Relaxed surfaces of Li5Hf13N16 (P2/m)

Miller indices refer to the conventional cell with roughly a = 5.5 Å, b = 3.2 Å, c = 21.1 Å, beta = 90.2°. A slab's termination, or an adsorbate's site, needn't be the most stable one. Unless it was free, the lattice is the bulk crystal's, which may come from another functional.

A (001) slab (13 Hf, 5 Li and 16 N atoms), relaxed in RPBE:
34
Lattice="3.2399 0 0 0 5.605 0 0 0 35.0002" pbc="T T F"
Li 1.62 0.882 7.418
Li 0 3.698 7.414
N 0 1.824 8.403
N 1.62 4.626 8.403
Hf 1.62 2.758 9.577
Hf 0 5.558 9.594
N 1.62 0.893 10.928
N 0 3.686 10.924
Hf 0 1.816 12.264
Hf 1.62 4.623 12.268
N 1.62 2.736 13.594
N 0 5.581 13.6
Hf 0 3.724 14.876
Hf 1.62 0.868 14.966
N 1.62 4.581 16.112
N 0 1.863 16.194
Li 0 0 17.5
Hf 1.62 2.802 17.5
N 0 3.742 18.806
N 1.62 1.024 18.889
Hf 1.62 4.736 20.034
Hf 0 1.881 20.124
N 0 0.024 21.4
N 1.62 2.869 21.406
Hf 1.62 0.982 22.732
Hf 0 3.789 22.736
N 0 1.919 24.076
N 1.62 4.712 24.072
Hf 0 0.047 25.406
Hf 1.62 2.847 25.423
N 1.62 0.979 26.597
N 0 3.781 26.597
Li 0 1.907 27.587
Li 1.62 4.723 27.583

A (001) slab with CO added as an adsorbate (1 C, 26 Hf, 10 Li, 32 N and 1 O atoms), relaxed in RPBE with the first 36 atoms held:
70
Lattice="3.2399 5.605 0 -3.2399 5.605 0 0 0 35.0002" pbc="T T F"
Li 0 3.698 6.164
Li -1.62 6.487 6.168
Li 1.62 6.487 6.168
Li 0 9.303 6.164
N 0 1.824 7.153
N -1.62 4.626 7.153
N 1.62 4.626 7.153
N 0 7.429 7.153
Hf 0 5.558 8.344
Hf -1.62 8.363 8.327
Hf 1.62 8.363 8.327
Hf 0 11.163 8.344
N 0 3.686 9.674
N -1.62 6.498 9.678
N 1.62 6.498 9.678
N 0 9.291 9.674
Hf 0 1.816 11.014
Hf -1.62 4.623 11.018
Hf 1.62 4.623 11.018
Hf 0 7.421 11.014
N -1.62 8.341 12.344
N 1.62 8.341 12.344
N 0 5.581 12.35
N 0 11.186 12.35
Hf 0 3.724 13.626
Hf 0 9.329 13.626
Hf -1.62 6.473 13.716
Hf 1.62 6.473 13.716
N 0 1.863 14.944
N -1.62 4.581 14.862
N 1.62 4.581 14.862
N 0 7.468 14.944
Li 0 0 16.25
Hf -1.62 2.802 16.25
Hf 1.62 2.802 16.25
Li 0 5.605 16.25
N 0 3.746 17.557
N -1.619 6.635 17.639
N 1.62 6.635 17.639
N 0 9.35 17.559
Hf -1.619 4.74 18.779
Hf 1.62 4.74 18.779
Hf 0 1.888 18.886
Hf 0 7.492 18.881
N 0 0.029 20.151
N -1.621 2.88 20.154
N 1.622 2.88 20.154
N 0.001 5.636 20.152
Hf 0.001 3.798 21.482
Hf -1.62 6.603 21.477
Hf 1.622 6.604 21.477
Hf 0.001 9.403 21.479
N 0.001 1.93 22.826
N -1.622 4.722 22.824
N 1.623 4.722 22.823
N 0.001 7.537 22.825
Hf 0.001 5.658 24.142
Hf 0.001 0.057 24.159
Hf -1.616 2.851 24.178
Hf 1.617 2.852 24.177
N 0.001 3.801 25.331
N -1.614 6.596 25.331
N 1.616 6.596 25.332
N 0.001 9.4 25.354
Li -1.616 4.737 26.318
Li 1.618 4.737 26.318
Li 0.001 7.521 26.323
Li 0.003 1.92 26.424
C 0.025 1.918 28.618
O 0.035 1.911 29.777
